Relaxed structures from a DFT study of these cases:
- the reaction O-H* + Ru(EtCp)2 → O-Ru(EtCp)* + EtCpH (Ru(EtCp)2 = bis(ethylcyclopentadienyl)ruthenium) at a full inhibitor layer of aniline (bound by aniline + OH* → C6H6N* + H2O; 3.9 per nm²), less one molecule per cell, on amorphous Ta2O5 with 4.7 OH per nm²
- the reaction [C6H5N]H* + Ru(EtCp)2 → [C6H5N]Ru(EtCp)* + EtCpH (Ru(EtCp)2 = bis(ethylcyclopentadienyl)ruthenium) at a full inhibitor layer of aniline (bound by aniline + OH* → C6H6N* + H2O; 3.9 per nm²), less one molecule per cell, on amorphous Ta2O5 with 4.7 OH per nm²
- the reaction [C6H5N]H* + Ru(EtCp)2 → [C6H5N]Ru(EtCp)* + EtCpH (Ru(EtCp)2 = bis(ethylcyclopentadienyl)ruthenium) at a full inhibitor layer of aniline (bound by aniline + OH* → C6H6N* + H2O; 3.9 per nm²) on amorphous Ta2O5 with 4.7 OH per nm²
- bis(ethylcyclopentadienyl)ruthenium adsorbed on a full inhibitor layer of aniline (bound by aniline + OH* → C6H6N* + H2O; 3.9 per nm²) on amorphous Ta2O5 with 4.7 OH per nm²
- bis(ethylcyclopentadienyl)ruthenium adsorbed on a full inhibitor layer of aniline (bound by aniline + OH* → C6H6N* + H2O; 3.9 per nm²), less one molecule per cell, on amorphous Ta2O5 with 4.7 OH per nm²

They can include metastable forms and reference structures, such as a clean host or a free molecule. Learned potentials proposed many of the starting structures, and made any amorphous part.

A slab (C30H37N5O61Ta24), relaxed in r2SCAN+rVV10 with the first 49 atoms held:
157
Lattice="11.1278 0 0 -0.443 11.4116 0 0 0 30" pbc="T T F"
H 3.724 9.519 6
H 2.882 7.387 6.176
O 2.842 9.295 6.318
O 2.924 6.495 6.567
H 0.595 9.244 6.573
H 1.854 0.684 7.546
O 0.745 9.534 7.479
H 6.773 5.905 7.679
O 9.882 7.999 7.74
O 7.698 6.181 7.752
O 4.599 10.291 7.785
O 2.536 0.328 8.125
O 4.84 5.154 8.054
Ta 2.679 9.712 8.248
Ta 3.183 6.081 8.387
O 7.596 0.341 8.471
O 9.711 10.951 8.577
H 5.228 4.593 8.747
O 1.61 5.16 8.701
O 10.525 2.332 8.774
O 10.202 5.142 8.752
Ta 9.133 6.652 8.841
O 3.209 7.957 8.753
Ta 5.841 0.005 9.033
O 1.934 2.64 8.963
Ta 10.502 9.309 9.037
O 4.866 1.625 9.154
Ta 9.224 1.087 9.33
Ta 0.371 3.85 9.551
O 7.918 2.576 9.663
O 1.227 9.525 9.707
Ta 3.028 1.444 9.814
O 8.508 8.423 9.819
O 3.427 10.754 9.916
O -0.254 7.551 10.129
O 3.652 5.793 10.381
O 8.093 5.995 10.474
O 5.946 4.169 10.618
O 5.814 10.594 10.649
Ta 7.89 4.029 10.814
O 9.86 3.814 10.904
O 9.649 0.663 11.041
O 5.704 8.032 10.97
O 10.435 9.963 11.014
O 1.763 1.004 11.234
O 3.557 2.826 11.165
O 1.224 3.877 11.188
Ta 7.494 7.897 11.373
O 2.809 8.551 11.393
Ta 4.324 4.607 11.554
Ta 0.823 8.419 11.564
Ta 4.367 9.52 11.557
Ta -0.267 11.358 12.282
O 1.365 6.812 12.502
O 7.622 9.366 12.547
O 3.805 11.189 12.513
O -0.065 1.988 12.579
O 8.013 3.485 12.573
Ta 1.933 2.695 12.698
O 1.01 9.978 12.727
O 10.289 8.066 12.759
Ta 10.083 3.614 12.934
O 2.911 4.635 12.935
O 5.393 5.463 12.922
O 9.966 5.451 12.955
O 7.731 6.809 13.003
O 4.839 8.921 13.26
O 3.544 2.327 13.686
O 9.6 10.941 13.656
O 1.638 0.863 13.773
H 7.966 1.315 13.754
O 0.771 3.926 13.789
Ta 3.51 0.392 14.072
O 7.518 0.526 14.08
Ta 1.84 5.852 14.115
Ta 9.709 6.985 14.113
Ta 6.546 5.912 14.334
Ta 8.016 10.091 14.31
O 9.376 3.137 14.69
O 2.939 7.349 14.688
O 0.198 6.507 14.986
O 8.732 8.467 14.974
O 3.076 10.127 15.035
O 8.395 5.683 15.147
Ta 4.248 8.622 15.095
H 10.632 1.003 15.232
H 3.344 4.01 15.226
O 4.927 0.893 15.318
O 6.383 4.284 15.33
O 5.72 7.221 15.275
O 6.168 9.981 15.271
N 2.76 4.756 15.599
Ta 8.148 3.775 15.92
Ta 6.579 0.401 16.063
C 10.653 1.006 16.309
O 7.435 2.06 16.381
H 1.177 2.366 16.398
N 8.265 10.905 16.364
H 1.649 9.107 16.598
C 9.726 0.241 17.018
C 0.478 1.768 16.976
C 2.847 4.789 16.975
H 8.028 10.119 16.97
H 4.354 3.253 17.082
N 4.225 8.608 17.138
H 1.359 6.326 17.222
N 9.008 4.308 17.612
H 5.082 8.298 17.587
C 3.726 3.928 17.659
C 2.037 5.651 17.733
C 1.894 9.089 17.652
H 9.989 4.119 17.805
N 5.963 0.135 17.938
H 4.8 10.823 17.975
C 3.214 8.838 18.063
H -0.109 9.513 18.232
H 6.472 4.58 18.251
C 8.459 5.422 18.264
C 9.79 0.252 18.417
C 0.534 1.779 18.366
C 7.075 5.458 18.465
H 10.311 6.505 18.47
C 9.238 6.527 18.628
C 0.894 9.304 18.585
H 7.793 1.946 18.709
H 1.282 2.375 18.879
C 3.791 3.937 19.044
C 6.47 6.594 18.985
H 8.618 11.092 18.984
C 10.745 1.011 19.08
C 2.109 5.651 19.118
H 5.396 6.582 19.143
C 6.006 0.829 19.155
C 8.625 7.65 19.162
C 7.242 7.698 19.331
C 7.013 1.762 19.433
H 9.236 8.499 19.447
C 3.477 8.803 19.442
H 4.475 3.268 19.55
H 1.485 6.338 19.678
C 2.983 4.797 19.785
H 4.488 8.614 19.785
H 6.783 8.585 19.756
H 3.763 11.329 19.9
C 1.165 9.268 19.95
C 5.011 0.61 20.117
H 10.77 1.005 20.164
C 2.465 9.01 20.369
C 7.021 2.444 20.641
H 0.377 9.441 20.674
H 7.807 3.166 20.83
H 3.039 4.801 20.867
C 5.036 1.289 21.326
H 2.701 8.975 21.427
C 6.04 2.212 21.6
H 4.253 1.103 22.053
H 6.056 2.745 22.542

A slab (C44H55N5O61RuTa24), relaxed in r2SCAN+rVV10 with the first 49 atoms held:
190
Lattice="11.1278 0 0 -0.443 11.4116 0 0 0 32.5" pbc="T T F"
H 3.724 9.519 6
H 2.882 7.387 6.176
O 2.842 9.295 6.318
O 2.924 6.495 6.567
H 0.595 9.244 6.573
H 1.854 0.684 7.546
O 0.745 9.534 7.479
H 6.773 5.905 7.679
O 9.882 7.999 7.74
O 7.698 6.181 7.752
O 4.599 10.291 7.785
O 2.536 0.328 8.125
O 4.84 5.154 8.054
Ta 2.679 9.712 8.248
Ta 3.183 6.081 8.387
O 7.596 0.341 8.471
O 9.711 10.951 8.577
H 5.228 4.593 8.747
O 1.61 5.16 8.701
O 10.525 2.332 8.774
O 10.202 5.142 8.752
Ta 9.133 6.652 8.841
O 3.209 7.957 8.753
Ta 5.841 0.005 9.033
O 1.934 2.64 8.963
Ta 10.502 9.309 9.037
O 4.866 1.625 9.154
Ta 9.224 1.087 9.33
Ta 0.371 3.85 9.551
O 7.918 2.576 9.663
O 1.227 9.525 9.707
Ta 3.028 1.444 9.814
O 8.508 8.423 9.819
O 3.427 10.754 9.916
O -0.254 7.551 10.129
O 3.652 5.793 10.381
O 8.093 5.995 10.474
O 5.946 4.169 10.618
O 5.814 10.594 10.649
Ta 7.89 4.029 10.814
O 9.86 3.814 10.904
O 9.649 0.663 11.041
O 5.704 8.032 10.97
O 10.435 9.963 11.014
O 1.763 1.004 11.234
O 3.557 2.826 11.165
O 1.224 3.877 11.188
Ta 7.494 7.897 11.373
O 2.809 8.551 11.393
Ta 4.327 4.608 11.549
Ta 4.362 9.527 11.54
Ta 0.817 8.423 11.572
Ta -0.282 11.367 12.291
O 1.382 6.829 12.546
O 7.616 9.375 12.544
O 3.801 11.217 12.481
O 11.042 2.002 12.599
O 8.005 3.484 12.583
Ta 1.919 2.703 12.686
O 1.004 9.981 12.72
O 10.293 8.067 12.772
O 2.911 4.641 12.917
O 5.393 5.478 12.908
O 9.973 5.464 12.938
Ta 10.054 3.62 13
O 7.731 6.82 12.996
O 4.843 8.963 13.252
O 1.63 0.854 13.74
O 3.526 2.337 13.706
O 9.596 10.938 13.669
H 7.986 1.318 13.777
O 0.79 3.941 13.79
Ta 3.492 0.389 14.041
O 7.539 0.528 14.105
Ta 1.859 5.835 14.129
Ta 9.727 6.962 14.121
Ta 6.542 5.931 14.324
Ta 8.017 10.055 14.301
O 2.979 7.328 14.721
O 9.416 3.299 14.765
O 0.214 6.492 15.002
O 8.761 8.467 14.984
O 3.027 10.128 14.954
H 3.297 3.929 15.052
Ta 4.253 8.639 15.075
O 8.363 5.727 15.155
O 4.95 0.862 15.327
H 10.112 1.395 15.3
O 6.334 4.3 15.328
O 5.72 7.246 15.255
O 6.184 9.967 15.259
N 2.83 4.683 15.556
Ta 6.605 0.413 16.033
Ta 8.048 3.831 16.015
H 1.036 2.424 16.142
C 10.537 1.039 16.219
H 1.586 8.594 16.229
O 7.516 2.049 16.404
N 8.248 10.854 16.413
H 4.348 2.798 16.581
C 0.588 1.6 16.69
C 9.904 0 16.901
C 3.111 4.532 16.895
H 8.047 10.014 16.956
N 4.124 8.79 17.1
C 3.931 3.467 17.326
C 1.706 8.604 17.302
H 1.943 6.206 17.564
H 10.762 8.262 17.615
N 8.443 4.542 17.746
H 5.849 5.253 17.741
H 4.967 8.883 17.655
H 4.81 0.07 17.787
C 1.188 1.11 17.845
N 5.822 0.141 17.875
C 2.589 5.394 17.869
C 2.981 8.758 17.879
C 0.593 8.413 18.098
C 10.069 10.93 18.064
H 2.106 1.553 18.215
C 7.894 5.702 18.293
C 6.5 5.954 18.253
C 0.58 0.062 18.521
H 9.61 10.108 18.602
C 4.215 3.284 18.669
H 8.3 0.041 18.835
H 9.804 6.535 18.89
C 5.964 7.02 18.924
H 4.888 7.122 18.942
H 9.949 1.801 19.009
H 4.864 2.469 18.971
H 0.319 4.029 19.007
C 8.728 6.621 18.986
C 2.899 5.213 19.209
C 5.744 11.406 19.206
C 3.061 8.799 19.282
H 0.595 11.063 19.413
C 0.689 8.435 19.485
C 3.704 4.159 19.627
C 8.153 7.739 19.611
C 6.785 7.93 19.602
C 7.089 11.315 19.582
C 10.025 2.541 19.79
Ru 8.771 4.235 19.832
H 4.025 8.935 19.753
H 4.165 0.009 19.944
C 0.053 3.513 19.937
H 2.507 5.915 19.935
H 6.281 4.434 19.993
H -0.191 8.319 20.104
H 8.788 8.452 20.124
C 1.931 8.65 20.07
H 6.353 8.766 20.137
C 4.768 11.31 20.211
H 0.98 3.026 20.285
H 0.439 6.259 20.579
H 3.955 4.031 20.675
C 6.911 4.281 20.872
C 7.436 11.024 20.892
C 9.286 2.521 20.995
C 10.547 4.442 20.963
H 8.487 10.925 21.146
H 2.029 8.683 21.15
H 8.55 1.794 21.28
H 6.343 2.123 21.252
C 0.041 5.71 21.431
C 5.125 11.037 21.523
H 7.141 6.419 21.609
C 6.512 3.104 21.668
C 9.6 3.703 21.731
C 6.915 5.391 21.849
H 10.402 6.34 21.895
C 6.462 10.868 21.873
H 1.928 4.786 22.002
H 4.35 10.954 22.277
C 1.168 5.439 22.434
H 9.142 4.013 22.658
H 1.656 6.37 22.73
H 6.739 10.638 22.895
C 6.344 3.476 22.957
C 6.605 4.914 23.081
H 0.782 4.955 23.333
H 6.04 2.833 23.775
H 6.581 6.743 24.155
C 6.572 5.671 24.366
H 8.696 5.576 24.803
H 5.635 5.46 24.894
C 7.749 5.317 25.282
H 7.769 4.247 25.499
H 7.689 5.852 26.231

A slab (C37H45N5O61RuTa24), relaxed in r2SCAN+rVV10 with the first 49 atoms held:
173
Lattice="11.1278 0 0 -0.443 11.4116 0 0 0 32.5" pbc="T T F"
H 3.724 9.519 6
H 2.882 7.387 6.176
O 2.842 9.295 6.318
O 2.924 6.495 6.567
H 0.595 9.244 6.573
H 1.854 0.684 7.546
O 0.745 9.534 7.479
H 6.773 5.905 7.679
O 9.882 7.999 7.74
O 7.698 6.181 7.752
O 4.599 10.291 7.785
O 2.536 0.328 8.125
O 4.84 5.154 8.054
Ta 2.679 9.712 8.248
Ta 3.183 6.081 8.387
O 7.596 0.341 8.471
O 9.711 10.951 8.577
H 5.228 4.593 8.747
O 1.61 5.16 8.701
O 10.525 2.332 8.774
O 10.202 5.142 8.752
Ta 9.133 6.652 8.841
O 3.209 7.957 8.753
Ta 5.841 0.005 9.033
O 1.934 2.64 8.963
Ta 10.502 9.309 9.037
O 4.866 1.625 9.154
Ta 9.224 1.087 9.33
Ta 0.371 3.85 9.551
O 7.918 2.576 9.663
O 1.227 9.525 9.707
Ta 3.028 1.444 9.814
O 8.508 8.423 9.819
O 3.427 10.754 9.916
O -0.254 7.551 10.129
O 3.652 5.793 10.381
O 8.093 5.995 10.474
O 5.946 4.169 10.618
O 5.814 10.594 10.649
Ta 7.89 4.029 10.814
O 9.86 3.814 10.904
O 9.649 0.663 11.041
O 5.704 8.032 10.97
O 10.435 9.963 11.014
O 1.763 1.004 11.234
O 3.557 2.826 11.165
O 1.224 3.877 11.188
Ta 7.494 7.897 11.373
O 2.809 8.551 11.393
Ta 4.327 4.607 11.548
Ta 4.364 9.521 11.548
Ta 0.82 8.424 11.569
Ta -0.281 11.364 12.293
O 1.384 6.823 12.536
O 7.613 9.373 12.549
O 3.795 11.199 12.499
O -0.078 1.998 12.592
O 8.005 3.497 12.583
Ta 1.924 2.702 12.69
O 1.009 9.982 12.722
O 10.297 8.068 12.768
O 2.914 4.638 12.921
O 5.39 5.477 12.908
O 9.982 5.464 12.936
Ta 10.065 3.619 12.982
O 7.734 6.819 12.99
O 4.828 8.936 13.257
O 3.538 2.325 13.693
O 9.599 10.937 13.672
O 1.631 0.856 13.755
H 8.041 1.322 13.817
O 0.785 3.94 13.787
Ta 3.492 0.388 14.055
O 7.563 0.541 14.119
Ta 1.858 5.843 14.126
Ta 9.73 6.963 14.115
Ta 6.546 5.93 14.317
Ta 8.014 10.057 14.307
O 9.412 3.247 14.74
O 2.971 7.337 14.72
O 0.216 6.49 15.004
O 8.761 8.463 14.982
O 3.064 10.141 15.025
H 3.404 3.983 15.063
O 8.372 5.715 15.123
Ta 4.259 8.635 15.096
O 6.177 9.975 15.24
O 4.958 0.887 15.313
H 10.157 1.351 15.334
O 6.343 4.3 15.331
O 5.743 7.249 15.255
N 2.836 4.679 15.542
Ta 6.599 0.419 16.037
Ta 8.068 3.816 15.977
C 10.529 1.02 16.286
H 1.008 2.43 16.283
O 7.504 2.052 16.43
H 1.622 8.606 16.372
N 8.233 10.838 16.427
H 4.425 2.929 16.713
C 0.536 1.612 16.82
C 2.971 4.506 16.899
H 8.016 9.999 16.965
C 9.426 11.4 16.954
N 4.196 8.657 17.137
C 3.85 3.529 17.411
H 1.518 5.996 17.441
C 1.785 8.576 17.44
N 8.546 4.559 17.67
H 5.063 8.618 17.664
H 4.331 11.397 17.737
C 2.22 5.261 17.813
H -0.282 8.327 17.825
N 5.778 0.114 17.85
C 1.068 1.162 18.025
C 3.087 8.653 17.966
H 5.884 4.963 18.122
C 9.979 10.94 18.153
C 7.931 5.644 18.289
C 0.699 8.405 18.278
H 1.952 1.632 18.44
C 6.539 5.723 18.531
H 9.835 6.656 18.556
C 0.448 0.103 18.675
H 9.507 10.113 18.673
C 3.993 3.346 18.777
H 8.227 0.097 18.86
C 8.788 6.623 18.872
H 4.688 2.596 19.143
C 6.112 0.054 19.196
C 2.381 5.077 19.176
C 6.03 6.743 19.295
C 3.223 8.668 19.366
H 4.962 6.769 19.475
C 7.448 0.019 19.604
H 9.832 1.691 19.632
Ru 9.396 4.529 19.551
C 8.234 7.661 19.646
H 0.42 11.119 19.595
C 3.268 4.126 19.677
C 0.851 8.347 19.66
H 1.8 5.695 19.85
H 4.207 8.796 19.797
H 4.071 0.063 19.882
C 6.873 7.723 19.856
H 8.883 8.415 20.076
C 5.112 0.021 20.182
C 2.124 8.513 20.196
C 9.736 2.549 20.278
H -0.002 8.193 20.31
H 0.709 3.281 20.41
H 6.46 8.523 20.461
H 7.522 2.725 20.622
C 10.802 3.39 20.705
H 3.395 3.995 20.746
C 8.517 3.11 20.788
C 7.332 11.301 20.945
H 8.378 11.27 21.233
H 2.269 8.508 21.271
C 10.278 4.453 21.522
C 5.005 11.317 21.522
C 8.862 4.274 21.567
H 0.759 5.844 21.63
C 6.339 11.235 21.916
H 8.162 4.931 22.065
C -0.067 5.494 22.253
H 4.216 11.287 22.265
H 10.418 6.36 22.436
H 6.597 11.136 22.963
H 1.146 4.111 23.405
C 0.483 4.961 23.578
H 1.05 5.73 24.105
H 10.802 4.625 24.23

A slab (C38H50N4O62RuTa24), relaxed in r2SCAN+rVV10 with the first 49 atoms held:
179
Lattice="11.1278 0 0 -0.443 11.4116 0 0 0 32.5" pbc="T T F"
H 3.724 9.519 6
H 2.882 7.387 6.176
O 2.842 9.295 6.318
O 2.924 6.495 6.567
H 0.595 9.244 6.573
H 1.854 0.684 7.546
O 0.745 9.534 7.479
H 6.773 5.905 7.679
O 9.882 7.999 7.74
O 7.698 6.181 7.752
O 4.599 10.291 7.785
O 2.536 0.328 8.125
O 4.84 5.154 8.054
Ta 2.679 9.712 8.248
Ta 3.183 6.081 8.387
O 7.596 0.341 8.471
O 9.711 10.951 8.577
H 5.228 4.593 8.747
O 1.61 5.16 8.701
O 10.525 2.332 8.774
O 10.202 5.142 8.752
Ta 9.133 6.652 8.841
O 3.209 7.957 8.753
Ta 5.841 0.005 9.033
O 1.934 2.64 8.963
Ta 10.502 9.309 9.037
O 4.866 1.625 9.154
Ta 9.224 1.087 9.33
Ta 0.371 3.85 9.551
O 7.918 2.576 9.663
O 1.227 9.525 9.707
Ta 3.028 1.444 9.814
O 8.508 8.423 9.819
O 3.427 10.754 9.916
O -0.254 7.551 10.129
O 3.652 5.793 10.381
O 8.093 5.995 10.474
O 5.946 4.169 10.618
O 5.814 10.594 10.649
Ta 7.89 4.029 10.814
O 9.86 3.814 10.904
O 9.649 0.663 11.041
O 5.704 8.032 10.97
O 10.435 9.963 11.014
O 1.763 1.004 11.234
O 3.557 2.826 11.165
O 1.224 3.877 11.188
Ta 7.494 7.897 11.373
O 2.809 8.551 11.393
Ta 4.326 4.607 11.555
Ta 0.819 8.418 11.564
Ta 4.368 9.516 11.553
Ta -0.271 11.358 12.28
O 1.349 6.81 12.494
O 7.631 9.369 12.541
O 3.807 11.183 12.519
O -0.06 1.99 12.576
O 8.006 3.481 12.574
Ta 1.933 2.693 12.695
O 10.267 8.06 12.742
O 1.003 9.972 12.733
Ta 10.072 3.603 12.947
O 5.389 5.464 12.922
O 2.919 4.623 12.955
O 9.96 5.439 12.957
O 7.717 6.809 13.003
O 4.838 8.907 13.253
O 3.547 2.312 13.681
O 9.6 10.962 13.651
O 1.635 0.854 13.776
H 7.964 1.323 13.791
O 0.774 3.921 13.792
Ta 3.502 0.385 14.072
O 7.498 0.53 14.081
Ta 1.825 5.841 14.106
Ta 9.696 6.982 14.103
Ta 6.535 5.915 14.341
Ta 8.023 10.084 14.31
O 9.368 3.128 14.697
O 2.945 7.322 14.652
O 0.184 6.522 14.967
O 8.737 8.468 14.981
O 3.083 10.11 15.027
O 8.375 5.681 15.141
Ta 4.242 8.603 15.081
H 10.784 0.898 15.246
O 6.196 9.965 15.214
O 5.713 7.215 15.299
O 4.903 0.888 15.354
H 3.193 4.008 15.43
O 6.351 4.298 15.355
N 2.64 4.818 15.702
Ta 8.114 3.766 15.918
Ta 6.568 0.381 16.035
C 10.684 1.04 16.309
N 8.283 10.947 16.349
O 7.396 2.065 16.376
H 1.195 2.416 16.4
H 1.683 9.322 16.771
C 9.678 0.369 17.006
C 0.435 1.892 16.972
H 8.055 10.186 16.988
C 2.739 5.046 17.061
H 1.305 6.657 17.085
N 4.234 8.615 17.122
H 4.194 3.492 17.405
N 8.947 4.271 17.616
H 5.076 8.242 17.552
C 1.975 6.05 17.683
H 9.873 3.878 17.797
C 2.075 9.539 17.756
O 5.665 11.343 17.783
C 3.594 4.272 17.869
H 6.436 5.055 18.026
C 3.402 9.192 18.067
C 0.336 2.091 18.345
C 9.581 0.572 18.39
H 0.245 10.406 18.428
H 5.018 10.936 18.379
C 8.523 5.176 18.59
C 7.169 5.514 18.688
C 1.261 10.139 18.7
H 8.783 0.092 18.949
H 1.031 2.751 18.854
C 10.462 1.422 19.047
H 7.11 1.887 18.969
C 2.071 6.271 19.048
C 3.68 4.501 19.234
H 10.49 5.483 19.403
C 3.858 9.443 19.375
C 9.437 5.733 19.49
H 1.487 7.07 19.494
C 6.736 6.377 19.683
H 4.863 9.136 19.655
H 4.36 3.902 19.83
C 2.921 5.501 19.837
H 5.675 6.59 19.768
C 6.833 2.167 19.973
C 1.728 10.402 19.986
H 10.348 1.574 20.115
H 4.748 1.374 20.163
H 7.218 9.831 20.275
C 3.027 10.041 20.317
C 8.992 6.593 20.484
C 5.585 1.892 20.61
C 7.642 6.913 20.593
H 8.647 3.245 20.71
H 1.084 10.878 20.716
C 7.65 2.879 20.899
H 2.999 5.683 20.902
H 9.706 7.014 21.183
H 9.365 11.113 21.247
H 3.41 10.238 21.31
C 7.296 10.277 21.255
H 7.303 7.568 21.385
Ru 7.174 0.914 21.731
C 8.437 10.959 21.774
H 3.103 1.189 21.911
C 5.619 2.443 21.935
C 6.905 3.051 22.102
H 5.324 9.792 22.203
C 6.294 10.258 22.273
H 0.015 1.107 22.667
H 3.917 3.426 22.708
H 9.943 2.394 22.817
C 3.552 1.319 22.897
C 4.494 2.515 22.918
H 7.24 3.565 22.99
H 4.09 0.401 23.145
C 8.146 11.384 23.11
C 10.491 1.629 23.371
C 6.818 10.942 23.413
H 2.743 1.449 23.617
H 4.912 2.644 23.92
C 9.522 0.668 24.051
H 0.002 2.123 24.104
H 6.307 11.096 24.352
H 9.65 11.323 24.604
H 8.929 1.206 24.796

A slab (C38H50N4O62RuTa24), relaxed in r2SCAN+rVV10 with the first 49 atoms held:
179
Lattice="11.1278 0 0 -0.443 11.4116 0 0 0 32.5" pbc="T T F"
H 3.724 9.519 6
H 2.882 7.387 6.176
O 2.842 9.295 6.318
O 2.924 6.495 6.567
H 0.595 9.244 6.573
H 1.854 0.684 7.546
O 0.745 9.534 7.479
H 6.773 5.905 7.679
O 9.882 7.999 7.74
O 7.698 6.181 7.752
O 4.599 10.291 7.785
O 2.536 0.328 8.125
O 4.84 5.154 8.054
Ta 2.679 9.712 8.248
Ta 3.183 6.081 8.387
O 7.596 0.341 8.471
O 9.711 10.951 8.577
H 5.228 4.593 8.747
O 1.61 5.16 8.701
O 10.525 2.332 8.774
O 10.202 5.142 8.752
Ta 9.133 6.652 8.841
O 3.209 7.957 8.753
Ta 5.841 0.005 9.033
O 1.934 2.64 8.963
Ta 10.502 9.309 9.037
O 4.866 1.625 9.154
Ta 9.224 1.087 9.33
Ta 0.371 3.85 9.551
O 7.918 2.576 9.663
O 1.227 9.525 9.707
Ta 3.028 1.444 9.814
O 8.508 8.423 9.819
O 3.427 10.754 9.916
O -0.254 7.551 10.129
O 3.652 5.793 10.381
O 8.093 5.995 10.474
O 5.946 4.169 10.618
O 5.814 10.594 10.649
Ta 7.89 4.029 10.814
O 9.86 3.814 10.904
O 9.649 0.663 11.041
O 5.704 8.032 10.97
O 10.435 9.963 11.014
O 1.763 1.004 11.234
O 3.557 2.826 11.165
O 1.224 3.877 11.188
Ta 7.494 7.897 11.373
O 2.809 8.551 11.393
Ta 4.325 4.607 11.554
Ta 0.819 8.417 11.564
Ta 4.368 9.515 11.553
Ta -0.271 11.358 12.279
O 1.347 6.809 12.493
O 7.632 9.368 12.541
O 3.807 11.182 12.518
O -0.061 1.991 12.575
O 8.005 3.478 12.574
Ta 1.931 2.694 12.694
O 10.266 8.059 12.742
O 1.003 9.971 12.733
Ta 10.068 3.6 12.95
O 5.386 5.466 12.924
O 2.917 4.622 12.955
O 9.956 5.437 12.958
O 7.715 6.809 13.005
O 4.834 8.904 13.254
O 9.599 10.964 13.647
O 3.545 2.311 13.68
O 1.632 0.853 13.776
H 7.957 1.323 13.78
O 0.772 3.921 13.792
Ta 3.498 0.384 14.069
O 7.494 0.529 14.073
Ta 1.822 5.837 14.106
Ta 9.694 6.981 14.102
Ta 6.53 5.921 14.342
Ta 8.024 10.084 14.311
O 9.367 3.13 14.703
O 2.94 7.321 14.65
O 0.181 6.52 14.967
O 8.736 8.467 14.982
O 3.078 10.109 15.024
O 8.37 5.683 15.144
Ta 4.234 8.601 15.082
O 6.199 9.964 15.207
H 10.846 0.84 15.252
O 5.706 7.216 15.306
O 4.896 0.885 15.356
H 3.196 4.011 15.433
O 6.346 4.302 15.355
N 2.64 4.821 15.703
Ta 8.105 3.769 15.917
Ta 6.567 0.381 16.023
C 10.714 1.024 16.305
N 8.291 10.959 16.339
O 7.382 2.069 16.371
H 1.245 2.376 16.396
H 1.668 9.355 16.76
C 9.676 0.397 16.993
C 0.457 1.888 16.962
H 8.059 10.208 16.989
C 2.747 5.06 17.06
H 1.286 6.646 17.084
N 4.209 8.615 17.124
H 4.23 3.532 17.402
N 8.917 4.257 17.631
H 5.041 8.224 17.557
C 1.97 6.055 17.681
C 2.054 9.561 17.749
H 9.833 3.838 17.806
O 5.682 11.307 17.765
C 3.622 4.306 17.866
H 6.441 5.172 18.011
C 3.376 9.196 18.067
C 0.316 2.146 18.321
C 9.531 0.663 18.362
H 0.232 10.447 18.414
H 5.055 10.857 18.35
C 8.514 5.132 18.639
C 7.18 5.55 18.715
C 1.241 10.163 18.691
H 1.004 2.816 18.827
H 8.701 0.226 18.909
C 10.403 1.527 19.013
H 7.052 2.077 18.98
C 2.075 6.289 19.043
C 3.719 4.549 19.228
C 3.824 9.433 19.38
H 10.47 5.281 19.522
H 1.479 7.079 19.488
C 9.431 5.589 19.592
H 4.67 1.004 19.69
C 6.773 6.401 19.732
H 4.827 9.121 19.663
H 4.41 3.964 19.824
C 2.947 5.541 19.829
H 5.726 6.679 19.796
C 6.567 2.179 19.939
C 1.7 10.407 19.984
H 10.248 1.739 20.066
H 7.243 9.79 20.194
C 5.316 1.602 20.314
C 2.991 10.029 20.323
C 9.012 6.44 20.605
C 7.684 6.848 20.685
H 1.055 10.887 20.711
H 3.033 5.733 20.892
C 7.059 2.92 21.056
H 7.978 3.488 21.086
C 7.26 10.256 21.168
H 9.205 11.362 21.164
H 9.731 6.79 21.337
H 3.369 10.218 21.321
H 7.366 7.508 21.482
Ru 6.875 0.814 21.624
C 5.044 1.984 21.663
C 8.298 11.089 21.682
C 6.123 2.803 22.131
H 5.357 9.541 22.114
H 4.167 1.714 22.235
C 6.262 10.124 22.184
H 5.843 5.49 22.625
C 8.391 0.079 23.011
H 4.38 4.671 23.172
C 6.689 10.883 23.318
H 9.762 1.661 23.356
C 6.194 3.511 23.444
C 5.434 4.839 23.401
H 7.242 3.692 23.7
C 9.237 0.895 23.933
H 10.468 10.923 24.002
H 5.782 2.872 24.23
H 6.151 10.99 24.249
H 5.496 5.363 24.356
H 8.593 1.424 24.641
C 10.249 0.035 24.695
H 9.298 10.693 25.299
H 10.862 0.647 25.358
